Relaxed surfaces of IrO3 (R-3c)

Miller indices refer to the conventional cell with roughly a = 4.8 Å, c = 12.7 Å. A slab's termination, or an adsorbate's site, needn't be the most stable one. Unless it was free, the lattice is the bulk crystal's, which may come from another functional.

A (11-20) slab with OH added as an adsorbate (HIr16O49), relaxed in RPBE with the first 32 atoms held:
66
Lattice="-4.7179 7.1582 0 -5.6678 -7.1582 0 0 0 23.5032" pbc="T T F"
O -5.492 -2.885 5.254
O -5.131 -0.694 5.254
O -5.017 4.273 5.254
O -4.656 6.464 5.254
O -5.549 -5.369 6.112
O -5.074 1.79 6.112
Ir -5.353 -3.586 6.84
Ir -5.27 0.007 6.84
Ir -0.077 0.007 6.84
Ir -4.878 3.572 6.84
O -3.693 -4.071 7.537
O -6.931 0.492 7.537
O -1.738 0.492 7.537
O -3.218 3.087 7.537
O -5.312 -1.79 7.614
O -4.837 5.369 7.614
O -6.385 -4.051 8.32
O -9.431 0.472 8.32
O -4.239 0.472 8.32
O -5.91 3.107 8.32
O -7.908 -1.79 8.512
O -2.715 -1.79 8.512
Ir -8.004 -3.556 9.284
Ir -7.812 -0.024 9.284
Ir -2.619 -0.024 9.284
Ir -7.53 3.603 9.284
O -7.671 1.79 9.923
O -2.478 1.79 9.923
O -4.464 -3.074 10.107
O -6.159 -0.505 10.107
O -0.966 -0.505 10.107
O -3.989 4.085 10.107
O -7.074 -3.069 10.9
O -8.756 -0.556 10.854
O -3.584 -0.497 10.886
O -6.577 4.071 10.899
O -5.553 -5.364 11.017
O -5.054 1.79 11.073
Ir -5.423 -3.557 11.714
Ir -10.369 -0.003 11.715
Ir -5.251 -0.017 11.725
Ir -4.927 3.602 11.734
O -5.324 -1.776 12.478
O -4.862 5.376 12.483
O -6.841 0.529 12.611
O -3.817 -4.058 12.69
O -1.585 0.524 12.71
O -3.309 3.156 12.696
O -2.667 -1.772 13.327
O -9.337 0.431 13.268
O -4.312 0.525 13.435
O -6.295 -4.069 13.458
O -8.041 -1.802 13.546
O -5.84 3.062 13.464
Ir -2.678 -0.005 14.126
Ir -7.496 3.581 14.15
Ir -7.942 -3.609 14.206
Ir -7.789 0.016 14.313
O -2.484 1.768 14.886
O -6.299 -0.519 15.039
O -7.761 1.821 14.961
O -2.893 -2.838 15.718
O -2.568 -0.717 15.712
O -7.921 -2.976 15.836
O -8.916 -0.297 15.869
H -8.875 -1.254 16.08
